Relaxed crystal structures

NaAgBa2O4 (P4/mmm), relaxed in r2SCAN:
{"group": "P4/mmm", "cell": {"a": 6.058, "c": 3.649}, "sites": [["Na", "1a", 0, 0, 0], ["Ag", "1c", 0.5, 0.5, 0], ["Ba", "2e", 0, 0.5, 0.5], ["O", "4j", 0.2639, 0.2639, 0]]}

NaAg3O4 (C2/m), relaxed in r2SCAN:
{"group": "C2/m", "cell": {"a": 11.18, "b": 2.999, "c": 6.453, "beta": 91.86}, "sites": [["Ag", "2a", 0, 0, 0], ["Ag", "4i", 0.7589, 0, 0.2547], ["Na", "2c", 0, 0, 0.5], ["O", "4i", 0.1384, 0, 0.2339], ["O", "4i", 0.3802, 0, 0.2784]]}

Na2Ag3O4 (C2/m), relaxed in r2SCAN:
{"group": "C2/m", "cell": {"a": 17.254, "b": 3.105, "c": 6.218, "beta": 126.53}, "sites": [["Ag", "2a", 0, 0, 0], ["Ag", "4i", 0.3539, 0, 0.0448], ["Na", "4i", 0.3273, 0, 0.4785], ["O", "4i", 0.1495, 0, 0.1965], ["O", "4i", 0.8533, 0, 0.2594]]}

NaAg4 (P21/m), relaxed in r2SCAN:
{"group": "P2_1/m", "cell": {"a": 4.922, "b": 5.603, "c": 7.846, "beta": 99.18}, "sites": [["Na", "2e", 0.2291, 0.25, -0.0032], ["Ag", "4f", 0.1219, -0.0009, 0.3371], ["Ag", "2e", 0.627, 0.25, 0.3329], ["Ag", "2e", 0.3795, 0.25, 0.6495]]}

NaAgO (Cmme), relaxed in r2SCAN:
{"group": "Cmme", "cell": {"a": 6.115, "b": 5.64, "c": 5.315}, "sites": [["Ag", "4c", 0, 0, 0], ["Na", "4b", 0.25, 0, 0.5], ["O", "4g", 0, 0.25, 0.2952]]}

NaAgO2 (C2/c), relaxed in r2SCAN:
{"group": "C2/c", "cell": {"a": 11, "b": 3.423, "c": 5.482, "beta": 106.5}, "sites": [["Ag", "4c", 0.25, 0.25, 0], ["Na", "4e", 0, 0.3135, 0.25], ["O", "8f", 0.3586, 0.6052, 0.8509]]}
